Relaxed structures from a DFT study of an O vacancy near the interface of GeO2 on Ge(001)

They can include metastable forms and reference structures, such as a clean host or a free molecule. Learned potentials proposed many of the starting structures, and made any amorphous part.

A periodic cell (Ge124H6O62, charge +2), relaxed in r2SCAN:
192
Lattice="11.3532 0 0 0 11.3532 0 0.4811 -0.3806 28.5721" pbc="T T T"
H 4.364 9.273 0.042
O 5.019 4.819 0.109
O 5.804 0.548 0.581
O 3.165 2.828 0.834
O 8.584 8.238 0.788
H 11.16 5.431 1.015
Ge 2.033 7.424 1.249
Ge 7.215 1.37 1.281
Ge 9.772 9.479 1.291
Ge 1.961 1.651 1.417
Ge 4.288 4.028 1.505
Ge 10.182 4.362 1.496
Ge 3.864 9.16 1.461
Ge 7.452 7.111 1.625
Ge 0.208 8.386 2.645
Ge 8.613 11.199 2.643
Ge 0.173 2.757 2.743
Ge 2.944 5.646 2.745
Ge 3.055 11.171 2.685
Ge 5.924 2.779 2.83
Ge 5.739 8.359 2.842
Ge 8.743 5.591 3.003
Ge 4.49 1.248 4.133
Ge 10.078 1.265 4.075
Ge 1.527 9.876 4.129
Ge 7.192 9.863 4.145
Ge 1.555 4.197 4.171
Ge 10.217 7.041 4.238
Ge 7.267 4.168 4.299
Ge 4.409 6.909 4.262
Ge 3.025 2.723 5.532
Ge 8.717 2.688 5.604
Ge 2.966 8.422 5.579
Ge 8.681 8.455 5.565
Ge 0.12 11.252 5.585
Ge 5.82 5.544 5.71
Ge 0.207 5.587 5.682
Ge 5.856 11.25 5.657
Ge 1.575 1.328 6.957
Ge 7.288 1.306 7.045
Ge 10.114 4.138 7.02
Ge 7.279 7.023 7.001
Ge 4.407 9.818 7.007
Ge 10.072 9.846 7.029
Ge 4.402 4.101 7.056
Ge 1.613 7.005 7.064
Ge 2.983 -0.093 8.406
Ge 0.189 2.727 8.448
Ge 8.68 5.582 8.421
Ge 5.847 8.414 8.45
Ge 8.683 -0.105 8.502
Ge 5.851 2.711 8.474
Ge 3.015 5.561 8.492
Ge 0.149 8.414 8.457
Ge 4.398 1.296 9.847
Ge 7.269 4.177 9.837
Ge 1.593 9.836 9.831
Ge 10.13 1.318 9.88
Ge 1.583 4.137 9.892
Ge 4.453 6.989 9.88
Ge 10.083 6.981 9.86
Ge 7.244 9.827 9.893
Ge 0.2 -0.126 11.297
Ge 5.78 -0.117 11.302
Ge 3.019 2.714 11.325
Ge 8.704 2.787 11.265
Ge 5.857 5.554 11.313
Ge 11.503 5.567 11.3
Ge 3.022 8.438 11.281
Ge 8.669 8.391 11.317
Ge 7.21 1.386 12.584
Ge 1.595 7.006 12.649
Ge 1.633 1.249 12.731
Ge 4.432 4.15 12.74
Ge 10.108 4.16 12.748
Ge 7.242 6.976 12.737
Ge 10.143 9.798 12.69
Ge 4.386 9.837 12.779
Ge 8.633 -0.045 13.912
Ge 11.576 2.689 14.113
Ge 2.978 5.599 14.115
Ge 5.857 2.717 14.171
Ge 8.687 5.601 14.19
Ge 0.24 8.378 14.156
Ge 5.786 8.367 14.178
Ge 2.995 -0.117 14.309
Ge 7.312 9.863 15.336
Ge 10.073 1.241 15.378
Ge 1.63 4.125 15.511
Ge 7.26 4.168 15.576
Ge 4.273 7.028 15.636
Ge 10.182 6.966 15.589
Ge 4.527 1.266 15.674
Ge 1.561 9.772 15.746
Ge 9.16 8.945 16.61
Ge 8.945 2.869 16.805
Ge 10.889 10.769 16.759
Ge 6.031 -0.222 16.933
Ge 11.359 5.265 16.937
Ge 5.649 5.465 16.922
Ge 3.332 3.039 16.96
O 10.109 4.078 17.304
Ge 2.957 8.402 17.321
O 4.489 4.265 17.538
H 6.928 0.633 17.823
O 6.393 6.455 18.19
O 8.403 8.816 18.213
O 8.47 2.14 18.341
H 0.582 5.598 18.291
O 10.809 0.158 18.373
O 2.507 2.472 18.411
Ge 4.713 9.727 18.427
O 2.087 7.419 18.579
O 10.685 7.491 19.338
O 3.965 11.092 19.26
O 6.761 3.899 19.556
Ge 9.207 8.387 19.707
O 5.53 8.746 19.66
O 1.114 9.732 19.68
Ge 8.263 3.01 19.842
Ge 6.366 7.217 19.78
Ge 0.964 7.995 19.819
Ge 11.086 10.786 19.936
Ge 2.611 2.943 20.099
O 9.66 3.994 20.169
O 3.874 4.126 20.296
O 1.142 3.778 20.499
O 7.973 7.442 20.483
O 9.729 9.837 20.543
Ge 5.527 4.386 20.727
Ge 3.98 0.217 20.936
O 5.641 6.116 20.937
O 11.496 0.737 20.976
O 2.844 1.528 21.083
O 8.065 1.897 21.167
O 5.608 0.728 21.312
Ge 10.967 3.892 21.327
O 1.263 7.568 21.482
O 3.533 10.2 21.894
Ge 6.596 1.907 22.124
O 10.873 5.432 22.104
O 5.938 3.535 22.199
O 10.685 2.746 22.606
O 5.704 8.38 22.552
Ge 11.232 1.091 22.668
Ge 0.43 6.729 22.791
Ge 4.46 9.456 23.18
O 10.053 -0.025 23.252
O 3.413 2.842 23.573
O 10.426 7.589 23.584
O 1.286 0.972 23.7
Ge 6.215 7.09 23.712
O 7.013 1.511 23.751
H 3.896 3.593 23.942
O 4.667 6.121 23.927
O 1.682 6.279 23.925
O 3.229 8.627 24.101
O 5.039 10.812 24.136
Ge 3.217 6.935 24.531
Ge 6.566 0.087 24.649
Ge 2.119 2.24 24.57
Ge 9.226 6.748 24.589
O 7.927 10.338 24.654
Ge 9.529 -0.297 24.905
O 1.012 3.559 24.86
O 10.077 5.299 25.108
O 6.001 8.199 25.122
O 10.471 9.746 25.56
H 9.53 0.952 25.761
O 2.824 1.532 26.008
Ge 11.26 4.316 25.956
O 8.696 7.62 26.03
O 6.402 0.683 26.291
O 3.104 6.717 26.277
Ge 7.033 8.017 26.492
O 1.705 10.195 26.466
O 10.385 3.014 26.758
O 11.802 7.731 26.949
Ge 11.537 9.45 26.879
Ge 2.651 0.169 27.06
O 0.866 5.099 27.207
O 6.355 6.61 27.274
Ge 1.746 6.623 27.389
O 6.865 9.444 27.49
O 4.177 10.795 27.52
Ge 5.92 10.941 27.546
O 8.121 4.365 27.62
Ge 9.358 3.235 28.169
Ge 6.947 5.417 28.405
O 10.822 9.936 28.415
O 1.761 0.68 28.486
O 8.604 1.665 28.495

A periodic cell (Ge124H6O62, charge +1, net moment 1 μB), relaxed in r2SCAN:
192
Lattice="11.3532 0 0 0 11.3532 0 0.4811 -0.3806 28.5721" pbc="T T T"
O 5.016 4.854 0.047
H 4.393 9.152 0.07
O 5.988 0.267 0.555
O 3.174 2.822 0.766
O 8.621 8.211 0.793
H 11.11 5.425 1.053
Ge 7.249 1.294 1.286
Ge 1.967 1.66 1.39
Ge 4.298 4.03 1.447
Ge 2.039 7.512 1.386
Ge 9.759 9.448 1.395
Ge 3.903 9.197 1.5
Ge 10.166 4.348 1.581
Ge 7.424 7.102 1.573
Ge 2.955 5.608 2.728
Ge 0.173 8.395 2.737
Ge 3.04 11.194 2.685
Ge 8.621 11.192 2.695
Ge 0.192 2.737 2.755
Ge 5.911 2.752 2.762
Ge 5.75 8.339 2.855
Ge 8.68 5.594 3.005
Ge 4.485 1.255 4.136
Ge 10.095 1.257 4.111
Ge 1.559 4.187 4.189
Ge 7.193 9.841 4.182
Ge 1.538 9.889 4.167
Ge 7.236 4.13 4.287
Ge 4.399 6.896 4.268
Ge 10.173 7.011 4.281
Ge 3.028 2.72 5.532
Ge 8.702 2.683 5.595
Ge 2.968 8.415 5.581
Ge 8.67 8.448 5.59
Ge 5.844 11.249 5.647
Ge 0.123 11.252 5.614
Ge 5.804 5.515 5.699
Ge 0.189 5.562 5.681
Ge 1.573 1.338 6.977
Ge 10.09 4.129 7.035
Ge 7.254 7.01 7.008
Ge 4.396 9.822 7.019
Ge 7.276 1.304 7.051
Ge 4.386 4.097 7.073
Ge 1.592 7.001 7.064
Ge 10.064 9.841 7.054
Ge 2.974 -0.09 8.402
Ge 0.173 2.731 8.445
Ge 8.66 5.58 8.413
Ge 5.831 8.413 8.439
Ge 8.667 -0.1 8.493
Ge 5.841 2.71 8.465
Ge 2.995 5.566 8.479
Ge 11.492 8.408 8.452
Ge 7.251 4.18 9.842
Ge 1.575 9.842 9.834
Ge 4.385 1.302 9.853
Ge 10.111 1.323 9.884
Ge 1.565 4.146 9.895
Ge 4.432 6.994 9.879
Ge 10.061 6.983 9.864
Ge 7.227 9.83 9.894
Ge 8.689 2.794 11.248
Ge 5.765 -0.112 11.284
Ge 11.533 -0.12 11.277
Ge 3.006 2.729 11.305
Ge 5.835 5.562 11.293
Ge 11.479 5.572 11.282
Ge 3.006 8.449 11.258
Ge 8.65 8.401 11.301
Ge 7.185 1.403 12.577
Ge 1.57 7.024 12.632
Ge 1.607 1.27 12.715
Ge 4.41 4.171 12.739
Ge 10.084 4.169 12.743
Ge 7.217 6.983 12.729
Ge 10.107 9.825 12.688
Ge 4.367 9.847 12.771
Ge 8.605 -0.017 13.9
Ge 5.839 2.74 14.146
Ge 11.55 2.697 14.081
Ge 2.951 5.629 14.08
Ge 11.561 8.396 14.12
Ge 8.659 5.61 14.16
Ge 5.769 8.389 14.153
Ge 2.973 -0.099 14.269
Ge 7.287 9.887 15.334
Ge 10.046 1.266 15.383
Ge 1.598 4.151 15.475
Ge 4.49 1.298 15.649
Ge 7.253 4.172 15.578
Ge 4.259 7.044 15.622
Ge 10.154 6.979 15.558
Ge 1.531 9.792 15.711
Ge 9.143 8.956 16.579
Ge 10.869 10.775 16.722
Ge 8.95 2.902 16.817
Ge 6 -0.17 16.908
Ge 3.301 3.08 16.899
Ge 11.335 5.292 16.89
Ge 5.625 5.471 16.873
Ge 2.937 8.444 17.265
O 10.105 4.108 17.368
O 4.467 4.281 17.529
H 6.894 0.68 17.809
H 0.59 5.695 18.214
O 6.409 6.401 18.187
O 8.398 8.809 18.199
O 10.801 0.167 18.348
O 8.486 2.161 18.372
O 2.454 2.551 18.369
Ge 4.664 9.784 18.384
O 2.084 7.5 18.584
O 3.868 11.074 19.308
O 10.684 7.529 19.421
O 6.694 3.873 19.544
O 5.503 8.767 19.584
Ge 6.359 7.258 19.706
Ge 9.19 8.43 19.704
Ge 0.974 8.053 19.826
O 1.092 9.796 19.79
Ge 8.212 3.014 19.858
Ge 11.041 10.84 19.925
Ge 2.537 3.059 20.031
O 9.55 4.05 20.271
O 3.803 4.233 20.303
O 1.075 3.91 20.453
O 7.93 7.511 20.485
O 9.679 9.898 20.535
Ge 5.477 4.421 20.689
Ge 3.851 0.305 20.938
O 11.403 0.837 20.941
O 5.649 6.159 20.921
O 2.751 1.65 21.035
O 7.979 1.915 21.198
Ge 10.926 3.995 21.335
O 5.49 0.75 21.361
O 1.352 7.571 21.472
O 3.292 10.441 22.048
Ge 6.493 1.944 22.131
O 10.817 5.548 22.11
O 5.863 3.585 22.183
O 5.316 8.432 22.375
Ge 11.251 1.173 22.645
O 10.809 2.862 22.662
Ge 0.519 6.739 22.768
O 10.047 0.089 23.248
Ge 4.249 9.544 23.191
Ge 5.947 7.034 23.291
O 3.55 2.68 23.582
O 1.281 0.946 23.694
O 6.876 1.537 23.768
O 10.793 7.693 23.817
H 3.927 3.525 23.861
O 1.722 6.136 23.884
O 4.526 6.102 23.89
O 3.101 8.643 24.163
O 5.023 10.686 24.27
Ge 3.137 6.938 24.539
Ge 2.25 2.098 24.576
O 7.953 10.403 24.61
Ge 6.535 0.08 24.655
O 6.434 8.023 24.709
Ge 9.511 -0.178 24.888
O 1.301 3.469 25.081
O 10.494 5.351 25.379
Ge 10.388 7.084 25.404
O 10.513 9.9 25.59
H 9.499 1.051 25.767
O 2.983 1.238 25.901
Ge 11.531 4.18 26.174
O 8.934 7.623 26.152
Ge 7.19 7.845 26.248
O 6.424 0.614 26.322
O 3.067 6.781 26.289
O 1.815 9.971 26.623
O 11.665 7.679 26.652
O 10.533 2.935 26.882
Ge 11.532 9.504 26.916
O 6.492 6.422 26.97
Ge 2.743 0.031 27.107
O 6.81 9.239 27.239
O 1.074 5.053 27.412
Ge 1.816 6.643 27.501
Ge 6.001 10.778 27.517
O 8.171 4.259 27.632
O 4.252 10.685 27.6
Ge 9.409 3.168 28.248
Ge 6.983 5.385 28.302
O 1.795 0.671 28.429
O 8.665 1.579 28.497
O 10.908 9.828 28.486

A periodic cell (Ge124H6O62), relaxed in r2SCAN:
192
Lattice="11.3532 0 0 0 11.3532 0 0.4811 -0.3806 28.5721" pbc="T T T"
O 5.019 4.82 0.118
H 4.35 9.29 0.064
O 5.796 0.561 0.578
O 3.165 2.829 0.828
O 8.584 8.237 0.789
H 11.148 5.429 1.019
Ge 7.213 1.369 1.307
Ge 2.037 7.436 1.286
Ge 9.77 9.477 1.319
Ge 1.967 1.655 1.44
Ge 4.285 4.027 1.522
Ge 10.184 4.361 1.531
Ge 3.864 9.171 1.49
Ge 7.455 7.12 1.654
Ge 8.607 11.194 2.65
Ge 0.2 8.394 2.659
Ge 3.051 11.18 2.704
Ge 0.182 2.753 2.76
Ge 5.919 2.784 2.834
Ge 2.949 5.637 2.75
Ge 5.738 8.359 2.859
Ge 8.742 5.598 3.023
Ge 10.073 1.264 4.091
Ge 4.49 1.254 4.159
Ge 1.556 4.2 4.197
Ge 1.526 9.878 4.151
Ge 7.191 9.863 4.173
Ge 7.264 4.168 4.316
Ge 4.402 6.909 4.279
Ge 10.219 7.045 4.268
Ge 3.025 2.725 5.536
Ge 8.712 2.69 5.604
Ge 2.966 8.422 5.583
Ge 8.681 8.459 5.571
Ge 0.116 11.255 5.592
Ge 5.817 5.544 5.714
Ge 0.204 5.583 5.689
Ge 5.856 11.255 5.662
Ge 1.574 1.332 6.971
Ge 10.107 4.137 7.036
Ge 7.276 7.026 7.013
Ge 4.405 9.82 7.022
Ge 10.071 9.846 7.048
Ge 7.289 1.309 7.061
Ge 4.4 4.101 7.07
Ge 1.611 7.005 7.077
Ge 2.981 -0.093 8.4
Ge 0.186 2.73 8.444
Ge 8.674 5.581 8.414
Ge 5.845 8.416 8.445
Ge 8.682 -0.101 8.498
Ge 5.852 2.711 8.468
Ge 3.014 5.563 8.487
Ge 0.149 8.41 8.453
Ge 7.268 4.177 9.844
Ge 1.593 9.835 9.836
Ge 4.397 1.296 9.851
Ge 10.13 1.319 9.887
Ge 1.582 4.139 9.897
Ge 4.454 6.987 9.886
Ge 10.078 6.978 9.865
Ge 7.243 9.829 9.899
Ge 0.202 -0.126 11.28
Ge 5.778 -0.117 11.288
Ge 3.022 2.717 11.306
Ge 8.707 2.789 11.251
Ge 5.854 5.55 11.3
Ge 11.497 5.565 11.285
Ge 3.022 8.437 11.264
Ge 8.666 8.392 11.301
Ge 7.205 1.394 12.578
Ge 1.591 7.007 12.641
Ge 1.631 1.255 12.722
Ge 4.426 4.152 12.74
Ge 10.106 4.159 12.749
Ge 7.241 6.97 12.732
Ge 10.133 9.809 12.683
Ge 4.387 9.833 12.776
Ge 8.63 -0.037 13.887
Ge 5.854 2.722 14.149
Ge 11.575 2.683 14.087
Ge 2.969 5.602 14.089
Ge 11.586 8.384 14.129
Ge 8.683 5.601 14.167
Ge 5.787 8.367 14.154
Ge 2.996 -0.117 14.281
Ge 7.322 9.86 15.316
Ge 10.071 1.24 15.371
Ge 1.633 4.115 15.496
Ge 7.264 4.163 15.572
Ge 4.278 7.015 15.623
Ge 10.186 6.962 15.57
Ge 4.525 1.265 15.661
Ge 1.56 9.771 15.731
Ge 9.169 8.94 16.58
Ge 10.893 10.76 16.731
Ge 8.956 2.875 16.781
Ge 6.034 -0.226 16.902
Ge 3.337 3.036 16.93
Ge 11.36 5.261 16.897
Ge 5.645 5.454 16.889
O 10.107 4.087 17.322
Ge 2.959 8.397 17.285
O 4.493 4.255 17.541
H 6.92 0.62 17.814
H 0.593 5.625 18.241
O 6.402 6.433 18.175
O 8.407 8.819 18.192
O 8.487 2.138 18.33
O 10.81 0.15 18.356
O 2.513 2.47 18.396
Ge 4.713 9.72 18.388
O 2.104 7.429 18.584
O 3.964 11.076 19.25
O 10.689 7.491 19.346
O 6.75 3.879 19.544
O 5.525 8.74 19.637
Ge 6.368 7.213 19.746
Ge 9.206 8.391 19.683
O 1.117 9.736 19.704
Ge 8.261 3.003 19.821
Ge 0.972 7.997 19.808
Ge 11.08 10.786 19.917
Ge 2.611 2.94 20.076
O 9.636 4.005 20.191
O 3.858 4.135 20.309
O 1.132 3.757 20.492
O 7.97 7.448 20.464
O 9.721 9.84 20.529
Ge 5.522 4.387 20.708
Ge 3.978 0.207 20.917
O 5.651 6.115 20.921
O 11.489 0.736 20.966
O 2.853 1.53 21.07
O 8.059 1.89 21.151
O 5.603 0.713 21.317
Ge 10.961 3.885 21.322
O 1.267 7.558 21.474
O 3.526 10.204 21.898
Ge 6.591 1.905 22.109
O 10.883 5.417 22.117
O 5.932 3.532 22.183
O 10.68 2.737 22.602
O 5.7 8.384 22.558
Ge 11.24 1.086 22.659
Ge 0.438 6.725 22.785
Ge 4.456 9.461 23.181
O 10.076 -0.039 23.255
O 3.404 2.864 23.585
O 10.435 7.585 23.584
O 1.297 0.983 23.689
O 7.007 1.515 23.74
Ge 6.214 7.093 23.715
H 3.87 3.631 23.942
O 4.663 6.127 23.93
O 1.69 6.277 23.919
O 3.228 8.632 24.108
O 5.04 10.815 24.137
Ge 3.216 6.94 24.544
Ge 6.568 0.092 24.646
Ge 2.112 2.25 24.578
Ge 9.237 6.75 24.598
O 7.931 10.346 24.636
Ge 9.533 -0.294 24.905
O 0.995 3.557 24.873
O 10.079 5.299 25.117
O 6.007 8.195 25.13
O 10.46 9.752 25.581
H 9.527 0.965 25.746
O 2.821 1.541 26.01
Ge 11.257 4.321 25.983
O 8.699 7.628 26.027
O 6.413 0.684 26.289
O 3.106 6.715 26.284
Ge 7.034 8.012 26.506
O 1.686 10.227 26.455
O 10.381 3.022 26.782
O 0.471 7.739 26.924
Ge 11.537 9.456 26.897
Ge 2.65 0.179 27.073
O 0.875 5.111 27.214
O 6.369 6.602 27.283
Ge 1.758 6.636 27.422
O 6.873 9.453 27.482
O 4.182 10.79 27.482
O 8.127 4.37 27.644
Ge 5.924 10.947 27.551
Ge 9.359 3.237 28.207
Ge 6.951 5.418 28.44
O 10.829 9.93 28.431
O 1.768 0.681 28.498
O 8.601 1.665 28.508

A periodic cell (Ge124H6O62, charge -1, net moment 1 μB), relaxed in r2SCAN:
192
Lattice="11.3532 0 0 0 11.3532 0 0.4811 -0.3806 28.5721" pbc="T T T"
O 5.034 4.845 0.123
H 4.411 9.229 0.087
O 5.876 0.48 0.568
O 3.184 2.841 0.837
O 8.601 8.247 0.827
H 11.153 5.452 1.056
Ge 7.245 1.352 1.292
Ge 2.057 7.443 1.302
Ge 9.781 9.489 1.336
Ge 1.976 1.664 1.418
Ge 4.307 4.044 1.518
Ge 10.186 4.374 1.54
Ge 3.883 9.165 1.501
Ge 7.446 7.116 1.616
Ge 0.218 8.402 2.664
Ge 3.061 11.186 2.687
Ge 8.626 11.201 2.671
Ge 0.195 2.763 2.753
Ge 5.938 2.777 2.812
Ge 2.967 5.645 2.759
Ge 5.753 8.353 2.865
Ge 8.728 5.608 3.014
Ge 4.498 1.26 4.145
Ge 10.092 1.276 4.098
Ge 1.569 4.205 4.194
Ge 1.539 9.889 4.15
Ge 7.201 9.863 4.176
Ge 7.269 4.164 4.31
Ge 4.418 6.91 4.29
Ge 10.216 7.052 4.256
Ge 3.037 2.73 5.532
Ge 8.722 2.697 5.605
Ge 2.976 8.43 5.582
Ge 8.691 8.464 5.574
Ge 0.132 11.263 5.596
Ge 5.83 5.54 5.717
Ge 0.206 5.591 5.678
Ge 5.859 11.26 5.655
Ge 1.586 1.341 6.972
Ge 10.114 4.146 7.034
Ge 7.285 7.029 7.013
Ge 4.411 9.829 7.022
Ge 10.081 9.853 7.048
Ge 7.294 1.314 7.057
Ge 4.407 4.105 7.072
Ge 1.614 7.012 7.071
Ge 2.989 -0.085 8.403
Ge 0.194 2.74 8.442
Ge 8.682 5.589 8.417
Ge 5.852 8.422 8.442
Ge 8.687 -0.094 8.496
Ge 5.858 2.716 8.469
Ge 3.017 5.571 8.483
Ge 0.156 8.417 8.453
Ge 7.273 4.184 9.844
Ge 1.597 9.844 9.837
Ge 4.403 1.304 9.855
Ge 10.135 1.329 9.883
Ge 1.586 4.149 9.898
Ge 4.457 6.997 9.882
Ge 10.083 6.987 9.867
Ge 7.248 9.835 9.898
Ge 0.202 -0.118 11.28
Ge 5.784 -0.111 11.289
Ge 3.025 2.727 11.307
Ge 8.712 2.796 11.25
Ge 5.858 5.561 11.298
Ge 11.5 5.574 11.287
Ge 3.027 8.447 11.263
Ge 8.671 8.402 11.305
Ge 7.212 1.399 12.578
Ge 1.592 7.021 12.64
Ge 1.63 1.266 12.722
Ge 4.43 4.165 12.737
Ge 10.108 4.167 12.749
Ge 7.242 6.981 12.734
Ge 10.134 9.82 12.69
Ge 4.389 9.843 12.777
Ge 8.632 -0.028 13.901
Ge 5.861 2.732 14.141
Ge 11.571 2.69 14.091
Ge 2.969 5.616 14.083
Ge 11.588 8.397 14.132
Ge 8.685 5.609 14.169
Ge 5.788 8.378 14.157
Ge 2.993 -0.106 14.28
Ge 7.318 9.871 15.331
Ge 10.07 1.251 15.389
Ge 1.631 4.132 15.489
Ge 4.526 1.284 15.648
Ge 7.267 4.167 15.571
Ge 4.272 7.029 15.619
Ge 10.186 6.973 15.571
Ge 1.558 9.786 15.736
Ge 9.169 8.947 16.591
Ge 10.889 10.766 16.749
Ge 8.954 2.886 16.802
Ge 6.021 -0.203 16.904
Ge 3.337 3.051 16.913
Ge 11.363 5.274 16.9
Ge 5.645 5.466 16.872
O 10.11 4.1 17.327
Ge 2.957 8.414 17.286
O 4.487 4.274 17.528
H 6.913 0.65 17.804
O 6.429 6.46 18.121
H 0.603 5.643 18.238
O 8.422 8.819 18.201
O 8.485 2.148 18.346
O 10.786 0.138 18.375
O 2.5 2.463 18.356
Ge 4.699 9.749 18.391
O 2.092 7.454 18.57
O 3.924 11.071 19.267
O 10.699 7.493 19.356
O 6.732 3.884 19.525
O 5.556 8.765 19.591
Ge 6.356 7.217 19.71
Ge 9.205 8.368 19.7
O 1.096 9.745 19.722
Ge 8.235 3.006 19.845
Ge 0.983 8.001 19.834
Ge 11.05 10.78 19.947
Ge 2.561 2.934 20.043
O 9.602 4.01 20.218
O 3.83 4.098 20.283
O 1.077 3.761 20.401
O 7.955 7.416 20.442
O 9.696 9.824 20.549
Ge 5.489 4.386 20.679
O 5.55 6.122 20.811
Ge 3.91 0.218 20.939
O 11.413 0.749 20.983
O 2.758 1.524 21.037
O 8.011 1.889 21.164
O 5.533 0.769 21.285
Ge 10.957 3.926 21.324
O 1.333 7.533 21.468
O 3.419 10.263 21.947
Ge 6.535 1.919 22.121
O 10.902 5.475 22.066
O 5.911 3.562 22.165
O 5.51 8.358 22.475
O 10.743 2.788 22.627
Ge 11.23 1.113 22.685
Ge 0.454 6.762 22.811
Ge 4.367 9.446 23.191
O 10.027 0.043 23.299
O 3.486 2.771 23.595
Ge 6.118 6.986 23.563
O 10.53 7.65 23.612
O 1.3 0.949 23.685
O 6.952 1.503 23.742
H 3.809 3.649 23.846
O 4.516 6.09 23.917
O 1.675 6.233 23.936
O 3.126 8.659 24.138
O 5.007 10.803 24.123
Ge 9.265 6.661 24.523
Ge 6.534 0.063 24.639
Ge 2.182 2.171 24.581
Ge 3.158 6.958 24.566
O 7.918 10.34 24.64
Ge 9.509 -0.293 24.944
O 1.138 3.496 24.972
O 5.971 8.147 25.015
O 10.351 5.39 25.215
O 10.527 9.8 25.578
H 9.465 0.939 25.824
O 2.902 1.367 25.955
Ge 11.395 4.309 26.047
O 8.722 7.631 25.979
O 6.382 0.645 26.289
O 3.071 6.824 26.326
Ge 7.042 7.964 26.351
O 1.737 10.07 26.598
O 10.467 3.014 26.824
Ge 11.508 9.41 26.939
Ge 2.67 0.09 27.095
O 11.74 7.691 27.103
O 6.371 6.563 27.187
O 1.027 5.045 27.319
O 6.837 9.368 27.413
Ge 1.763 6.642 27.474
Ge 5.946 10.875 27.542
O 8.139 4.334 27.639
O 4.198 10.765 27.601
Ge 9.397 3.236 28.201
Ge 6.964 5.433 28.366
O 10.776 9.963 28.443
O 1.775 0.711 28.474
O 8.653 1.656 28.517
